Relaxed structures from a DFT study of Ru(cyclo[C(C(CH3)2)CHCHC(CH3)CHCH])(chd) adsorbed on Ru(10-11)

They can include metastable forms and reference structures, such as a clean host or a free molecule. Learned potentials proposed many of the starting structures, and made any amorphous part.

A slab (C16H21Ru97), relaxed in rev-vdW-DF2 with the first 48 atoms held:
134
Lattice="12.7002 0 0 -2.2867 12.4927 0 0 0 25" pbc="T T F"
Ru -0.196 1.928 6
Ru 6.154 1.928 6
Ru 1.54 4.01 6
Ru 7.89 4.01 6
Ru 3.275 6.092 6
Ru 9.625 6.092 6
Ru -1.339 8.174 6
Ru 5.011 8.174 6
Ru 0.396 10.256 6
Ru 6.746 10.256 6
Ru 2.132 12.338 6
Ru 8.482 12.338 6
Ru 2.401 1.528 6.343
Ru 8.751 1.528 6.343
Ru 4.136 3.61 6.343
Ru 10.486 3.61 6.343
Ru -0.478 5.692 6.343
Ru 5.872 5.692 6.343
Ru 1.257 7.774 6.343
Ru 7.607 7.774 6.343
Ru 2.993 9.856 6.343
Ru 9.343 9.856 6.343
Ru -1.622 11.938 6.343
Ru 4.728 11.938 6.343
Ru 4.419 1.61 8.058
Ru 10.769 1.61 8.058
Ru -0.196 3.692 8.058
Ru 6.154 3.692 8.058
Ru 1.54 5.774 8.058
Ru 7.89 5.774 8.058
Ru 3.275 7.856 8.058
Ru 9.625 7.856 8.058
Ru -1.339 9.939 8.058
Ru 5.011 9.939 8.058
Ru 0.396 12.021 8.058
Ru 6.746 12.021 8.058
Ru 0.665 1.21 8.401
Ru 7.015 1.21 8.401
Ru 2.401 3.292 8.401
Ru 8.751 3.292 8.401
Ru 4.136 5.374 8.401
Ru 10.486 5.374 8.401
Ru -0.478 7.456 8.401
Ru 5.872 7.456 8.401
Ru 1.257 9.539 8.401
Ru 7.607 9.539 8.401
Ru 2.993 11.621 8.401
Ru 9.343 11.621 8.401
Ru 2.688 1.297 10.113
Ru 4.412 3.39 10.127
Ru -0.204 5.471 10.15
Ru 6.133 5.47 10.123
Ru 3.259 9.623 10.15
Ru 9.626 9.617 10.13
Ru 9.028 1.287 10.162
Ru 10.761 3.37 10.163
Ru 1.538 7.542 10.151
Ru 7.875 7.538 10.156
Ru -1.351 11.715 10.164
Ru 5.009 11.708 10.163
Ru 5.281 0.899 10.481
Ru 11.604 0.899 10.505
Ru 0.653 2.961 10.479
Ru 7.033 2.973 10.491
Ru 8.73 5.041 10.497
Ru 2.392 5.056 10.472
Ru 4.143 7.137 10.477
Ru 10.477 7.148 10.478
Ru -0.484 9.231 10.475
Ru 5.871 9.238 10.487
Ru 1.238 11.309 10.474
Ru 7.606 11.307 10.486
Ru 2.696 3.038 12.134
Ru 4.431 5.133 12.136
Ru 10.81 5.146 12.123
Ru -0.174 7.213 12.147
Ru 6.17 7.21 12.146
Ru 1.562 9.269 12.146
Ru 7.935 9.283 12.135
Ru 3.256 11.349 12.128
Ru 7.251 0.929 12.179
Ru 0.951 0.968 12.184
Ru 9.104 3.046 12.189
Ru 9.647 11.367 12.193
Ru 3.51 0.572 12.4
Ru 5.215 2.67 12.439
Ru 0.677 4.765 12.418
Ru 2.404 6.82 12.429
Ru 8.754 6.84 12.422
Ru 4.119 8.891 12.418
Ru 10.484 8.913 12.42
Ru 5.864 10.903 12.432
Ru -0.462 10.973 12.43
Ru 11.739 2.734 12.471
Ru 7.03 4.75 12.508
Ru 9.899 0.515 12.576
C 6.771 2.142 14.114
Ru 11.917 0.727 14.164
C 7.15 0.756 14.313
C 9.171 2.799 14.327
C 7.769 3.222 14.285
C 8.524 0.352 14.543
C 9.542 1.371 14.541
H 5.737 2.359 14.488
C 7.342 4.581 14.647
H 9.333 5.525 14.564
H 6.369 0.069 14.656
H 5.858 10.695 14.702
H 2 1.399 14.793
H 9.875 3.503 14.78
H 5.194 4.203 15.045
H -0.935 11.417 14.956
C 8.41 5.524 15.175
H 8.018 6.554 15.204
C 6.424 11.511 15.219
C 1.09 1.084 15.312
H 10.354 1.222 15.308
H 7.476 11.214 15.26
C 6.053 4.761 15.44
H 5.767 5.824 15.434
C -1.566 12.2 15.394
H 0.287 3.061 15.557
C 0.127 2.004 15.794
H 9.505 10.901 15.905
C 9.869 11.931 15.983
H 8.707 5.261 16.212
H 5.994 11.541 16.238
H 6.211 4.459 16.495
C 12.062 1.719 17.072
H 11.15 2.339 17.103
C 11.716 0.217 17.208
H 10.635 0.078 17.37
H -0.027 2.052 17.93
H 9.923 12.282 18.099

A slab (C16H21Ru97), relaxed in rev-vdW-DF2 with the first 48 atoms held:
134
Lattice="12.7002 0 0 -2.2867 12.4927 0 0 0 25" pbc="T T F"
Ru -0.196 1.928 6
Ru 6.154 1.928 6
Ru 1.54 4.01 6
Ru 7.89 4.01 6
Ru 3.275 6.092 6
Ru 9.625 6.092 6
Ru -1.339 8.174 6
Ru 5.011 8.174 6
Ru 0.396 10.256 6
Ru 6.746 10.256 6
Ru 2.132 12.338 6
Ru 8.482 12.338 6
Ru 2.401 1.528 6.343
Ru 8.751 1.528 6.343
Ru 4.136 3.61 6.343
Ru 10.486 3.61 6.343
Ru -0.478 5.692 6.343
Ru 5.872 5.692 6.343
Ru 1.257 7.774 6.343
Ru 7.607 7.774 6.343
Ru 2.993 9.856 6.343
Ru 9.343 9.856 6.343
Ru -1.622 11.938 6.343
Ru 4.728 11.938 6.343
Ru 4.419 1.61 8.058
Ru 10.769 1.61 8.058
Ru -0.196 3.692 8.058
Ru 6.154 3.692 8.058
Ru 1.54 5.774 8.058
Ru 7.89 5.774 8.058
Ru 3.275 7.856 8.058
Ru 9.625 7.856 8.058
Ru -1.339 9.939 8.058
Ru 5.011 9.939 8.058
Ru 0.396 12.021 8.058
Ru 6.746 12.021 8.058
Ru 0.665 1.21 8.401
Ru 7.015 1.21 8.401
Ru 2.401 3.292 8.401
Ru 8.751 3.292 8.401
Ru 4.136 5.374 8.401
Ru 10.486 5.374 8.401
Ru -0.478 7.456 8.401
Ru 5.872 7.456 8.401
Ru 1.257 9.539 8.401
Ru 7.607 9.539 8.401
Ru 2.993 11.621 8.401
Ru 9.343 11.621 8.401
Ru 9.036 1.28 10.129
Ru 10.756 3.385 10.112
Ru -0.177 5.455 10.111
Ru 1.532 7.563 10.132
Ru 3.272 9.625 10.144
Ru 4.992 11.707 10.139
Ru 2.65 1.302 10.166
Ru 4.405 3.387 10.165
Ru 6.167 5.439 10.201
Ru 7.88 7.532 10.166
Ru 9.609 9.634 10.158
Ru -1.349 11.727 10.154
Ru 5.255 0.904 10.486
Ru 11.616 0.917 10.484
Ru 0.642 2.986 10.486
Ru 6.986 2.956 10.454
Ru 2.41 5.072 10.484
Ru 8.753 5.067 10.482
Ru 4.173 7.124 10.502
Ru 10.468 7.153 10.47
Ru -0.495 9.241 10.482
Ru 5.879 9.21 10.492
Ru 1.242 11.314 10.469
Ru 7.6 11.297 10.487
Ru 7.323 0.952 12.109
Ru 2.688 3.038 12.13
Ru 8.93 2.991 12.12
Ru 10.848 5.198 12.118
Ru -0.161 7.201 12.11
Ru 1.56 9.304 12.141
Ru 3.29 11.368 12.144
Ru 9.649 11.366 12.118
Ru 0.935 0.986 12.207
Ru 4.426 5.102 12.174
Ru 6.198 7.167 12.191
Ru 7.917 9.315 12.157
Ru 3.533 0.572 12.418
Ru 5.263 2.591 12.426
Ru 0.687 4.774 12.416
Ru 2.377 6.871 12.394
Ru 4.118 8.921 12.411
Ru 10.546 8.941 12.431
Ru -0.465 11.012 12.415
Ru 5.842 11 12.413
Ru 9.885 0.552 12.451
Ru 11.562 2.726 12.568
Ru 8.888 6.841 12.558
Ru 7.036 4.659 12.685
H 4.038 5.805 13.956
Ru 9.675 4.427 14.067
H 0.265 0.773 14.182
H 10.605 0.511 14.293
C 10.972 1.6 14.3
C -0.273 1.761 14.303
C 6.615 6.937 14.325
C 7.795 7.801 14.299
H 7.604 8.901 14.334
H 10.118 9.297 14.428
C 5.817 4.532 14.633
C 4.393 5.03 14.731
C 6.869 5.512 14.709
H 5.694 7.402 14.721
H 3.664 4.211 14.771
C 9.093 7.366 14.752
H 5.266 2.449 14.915
H -0.215 4.646 14.973
C 10.158 2.502 15.133
H 11.155 7.954 15.094
C 10.146 8.387 15.095
H 6.99 2.773 15.208
H 1.381 2.853 15.153
C 5.983 3.192 15.324
C 0.34 2.597 15.411
C 8.091 5.196 15.446
H 9.21 2.095 15.499
C 9.17 6.109 15.472
H 4.268 5.651 15.642
C -0.454 3.873 15.731
C 10.741 3.624 15.786
H 9.96 8.829 16.094
H 8.028 4.435 16.229
H 0.379 1.964 16.32
H 9.917 6.046 16.267
H 5.747 3.279 16.405
H 10.24 3.957 16.703
H -0.117 4.283 16.697

A slab (C16H21Ru97), relaxed in rev-vdW-DF2 with the first 48 atoms held:
134
Lattice="12.7002 0 0 -2.2867 12.4927 0 0 0 25" pbc="T T F"
Ru -0.196 1.928 6
Ru 6.154 1.928 6
Ru 1.54 4.01 6
Ru 7.89 4.01 6
Ru 3.275 6.092 6
Ru 9.625 6.092 6
Ru -1.339 8.174 6
Ru 5.011 8.174 6
Ru 0.396 10.256 6
Ru 6.746 10.256 6
Ru 2.132 12.338 6
Ru 8.482 12.338 6
Ru 2.401 1.528 6.343
Ru 8.751 1.528 6.343
Ru 4.136 3.61 6.343
Ru 10.486 3.61 6.343
Ru -0.478 5.692 6.343
Ru 5.872 5.692 6.343
Ru 1.257 7.774 6.343
Ru 7.607 7.774 6.343
Ru 2.993 9.856 6.343
Ru 9.343 9.856 6.343
Ru -1.622 11.938 6.343
Ru 4.728 11.938 6.343
Ru 4.419 1.61 8.058
Ru 10.769 1.61 8.058
Ru -0.196 3.692 8.058
Ru 6.154 3.692 8.058
Ru 1.54 5.774 8.058
Ru 7.89 5.774 8.058
Ru 3.275 7.856 8.058
Ru 9.625 7.856 8.058
Ru -1.339 9.939 8.058
Ru 5.011 9.939 8.058
Ru 0.396 12.021 8.058
Ru 6.746 12.021 8.058
Ru 0.665 1.21 8.401
Ru 7.015 1.21 8.401
Ru 2.401 3.292 8.401
Ru 8.751 3.292 8.401
Ru 4.136 5.374 8.401
Ru 10.486 5.374 8.401
Ru -0.478 7.456 8.401
Ru 5.872 7.456 8.401
Ru 1.257 9.539 8.401
Ru 7.607 9.539 8.401
Ru 2.993 11.621 8.401
Ru 9.343 11.621 8.401
Ru 2.67 1.297 10.145
Ru 4.407 3.388 10.105
Ru -0.209 5.471 10.143
Ru 1.537 7.539 10.136
Ru 7.896 7.542 10.129
Ru 3.271 9.624 10.145
Ru 9.624 9.629 10.15
Ru 4.997 11.713 10.149
Ru 9.03 1.293 10.154
Ru 10.761 3.377 10.164
Ru 6.147 5.46 10.178
Ru -1.338 11.707 10.15
Ru 5.247 0.91 10.488
Ru 11.625 0.899 10.476
Ru 0.664 2.975 10.476
Ru 7.002 2.977 10.462
Ru 2.429 5.074 10.497
Ru 8.729 5.067 10.477
Ru 4.144 7.119 10.542
Ru 10.48 7.143 10.479
Ru -0.484 9.225 10.47
Ru 5.863 9.213 10.489
Ru 1.258 11.311 10.481
Ru 7.6 11.302 10.474
Ru 0.988 0.94 12.134
Ru 7.336 0.933 12.144
Ru 2.645 3.035 12.123
Ru 9.083 3.024 12.135
Ru 10.787 5.12 12.142
Ru -0.194 7.211 12.14
Ru 1.553 9.285 12.124
Ru 7.915 9.297 12.142
Ru 3.296 11.367 12.134
Ru 9.648 11.372 12.14
Ru 6.188 7.242 12.207
Ru 4.497 5.156 12.316
Ru 9.914 0.564 12.427
Ru 5.266 2.601 12.443
Ru 11.646 2.651 12.434
Ru 0.644 4.75 12.411
Ru 8.766 6.864 12.415
Ru 10.484 8.915 12.427
Ru -0.495 10.972 12.428
Ru 5.88 10.992 12.41
Ru 7.129 4.719 12.514
Ru 2.314 6.766 12.459
Ru 4.192 8.96 12.471
Ru 3.548 0.54 12.551
Ru 4.22 7.009 14.163
C 6.435 2.19 14.273
C 7.264 3.398 14.383
C 4.435 3.576 14.422
C 5.225 4.813 14.446
H 6.955 1.235 14.462
C 5.002 2.251 14.524
H 3.364 3.689 14.616
C 6.697 4.696 14.607
H 3.446 12.023 14.614
C 4.126 1.041 14.653
H 8.299 3.243 14.716
H 3.939 9.826 14.838
H 1.804 8.398 14.909
H 2.19 2.057 15.006
H 4.803 5.548 15.216
H 7.183 6.71 15.238
C 2.569 12.321 15.222
H 8.544 5.559 15.291
C 3.924 8.844 15.326
H 1.894 11.455 15.269
C 2.838 1.282 15.442
C 2.729 8.056 15.382
H 2.241 0.36 15.482
C 7.463 5.671 15.463
H 6.041 8.705 15.674
H 2.026 6.072 15.818
C 5.078 8.224 15.874
C 2.866 6.761 15.952
H 5.222 0.037 16.249
H 3.08 1.579 16.483
H 7.272 5.476 16.535
C 3.715 6.549 17.189
C 4.943 7.482 17.19
H 4.022 5.491 17.253
H 5.863 6.92 17.405
H 4.851 8.231 17.998
H 3.089 6.728 18.082

A slab (C16H21Ru97), relaxed in rev-vdW-DF2 with the first 48 atoms held:
134
Lattice="12.7002 0 0 -2.2867 12.4927 0 0 0 25" pbc="T T F"
Ru -0.196 1.928 6
Ru 6.154 1.928 6
Ru 1.54 4.01 6
Ru 7.89 4.01 6
Ru 3.275 6.092 6
Ru 9.625 6.092 6
Ru -1.339 8.174 6
Ru 5.011 8.174 6
Ru 0.396 10.256 6
Ru 6.746 10.256 6
Ru 2.132 12.338 6
Ru 8.482 12.338 6
Ru 2.401 1.528 6.343
Ru 8.751 1.528 6.343
Ru 4.136 3.61 6.343
Ru 10.486 3.61 6.343
Ru -0.478 5.692 6.343
Ru 5.872 5.692 6.343
Ru 1.257 7.774 6.343
Ru 7.607 7.774 6.343
Ru 2.993 9.856 6.343
Ru 9.343 9.856 6.343
Ru -1.622 11.938 6.343
Ru 4.728 11.938 6.343
Ru 4.419 1.61 8.058
Ru 10.769 1.61 8.058
Ru -0.196 3.692 8.058
Ru 6.154 3.692 8.058
Ru 1.54 5.774 8.058
Ru 7.89 5.774 8.058
Ru 3.275 7.856 8.058
Ru 9.625 7.856 8.058
Ru -1.339 9.939 8.058
Ru 5.011 9.939 8.058
Ru 0.396 12.021 8.058
Ru 6.746 12.021 8.058
Ru 0.665 1.21 8.401
Ru 7.015 1.21 8.401
Ru 2.401 3.292 8.401
Ru 8.751 3.292 8.401
Ru 4.136 5.374 8.401
Ru 10.486 5.374 8.401
Ru -0.478 7.456 8.401
Ru 5.872 7.456 8.401
Ru 1.257 9.539 8.401
Ru 7.607 9.539 8.401
Ru 2.993 11.621 8.401
Ru 9.343 11.621 8.401
Ru 2.684 1.299 10.141
Ru 9.035 1.288 10.136
Ru -0.204 5.457 10.146
Ru 1.524 7.548 10.135
Ru 3.267 9.613 10.133
Ru 9.62 9.624 10.146
Ru -1.345 11.719 10.149
Ru 4.415 3.371 10.165
Ru 10.76 3.384 10.15
Ru 6.136 5.476 10.158
Ru 7.881 7.553 10.154
Ru 5.006 11.702 10.179
Ru 5.286 0.873 10.485
Ru 11.619 0.906 10.483
Ru 0.666 2.976 10.477
Ru 6.997 2.973 10.488
Ru 2.4 5.063 10.476
Ru 8.728 5.061 10.49
Ru 10.473 7.139 10.475
Ru 4.128 7.16 10.491
Ru -0.486 9.225 10.468
Ru 5.851 9.252 10.504
Ru 1.263 11.314 10.482
Ru 7.595 11.319 10.479
Ru 0.967 0.956 12.135
Ru 2.705 3.018 12.141
Ru 9.064 3.039 12.131
Ru 10.788 5.121 12.142
Ru 4.41 5.177 12.135
Ru -0.189 7.197 12.132
Ru 6.186 7.215 12.13
Ru 1.518 9.275 12.125
Ru 7.939 9.277 12.135
Ru 9.674 11.364 12.119
Ru 7.296 0.954 12.171
Ru 3.284 11.398 12.175
Ru 9.912 0.592 12.434
Ru 11.629 2.679 12.42
Ru 0.654 4.739 12.417
Ru 2.35 6.812 12.405
Ru 8.763 6.835 12.422
Ru 10.5 8.902 12.417
Ru -0.486 10.99 12.417
Ru 3.515 0.532 12.484
Ru 5.359 2.711 12.497
Ru 7.034 4.739 12.457
Ru 4.091 8.87 12.514
Ru 5.932 10.942 12.617
Ru 5.503 0.665 14.147
H 2.909 3.044 14.266
C 5.859 3.687 14.35
H 10.531 0.416 14.441
H 6.658 4.521 14.373
H 4.162 5.093 14.446
C 5.073 9.484 14.539
H 7.796 9.182 14.648
C 6.882 11.202 14.645
H 5.825 8.704 14.672
C 3.693 9.113 14.705
H 0.991 8.826 14.838
H 8.94 10.532 14.771
C 5.48 10.869 14.751
H 8.81 0.861 14.858
H 3.456 8.062 14.909
C 9.596 0.11 15.003
C 4.593 4.236 15.018
C 6.396 2.515 15.089
C 7.933 10.195 15.066
H 7.478 2.468 15.245
C 3.536 3.145 15.2
C 2.734 10.068 15.174
C 4.512 11.804 15.34
C 1.353 9.609 15.527
H 0.635 10.442 15.512
C 4.145 1.821 15.595
C 3.167 11.349 15.576
C 5.524 1.798 15.963
H 2.802 3.455 15.967
H 4.865 4.647 16.012
H 9.948 0.176 16.053
H 3.466 1.137 16.114
H 4.959 12.467 16.087
H 7.926 10.094 16.171
H 2.545 11.835 16.333
H 1.353 9.174 16.543
H 5.901 1.243 16.825
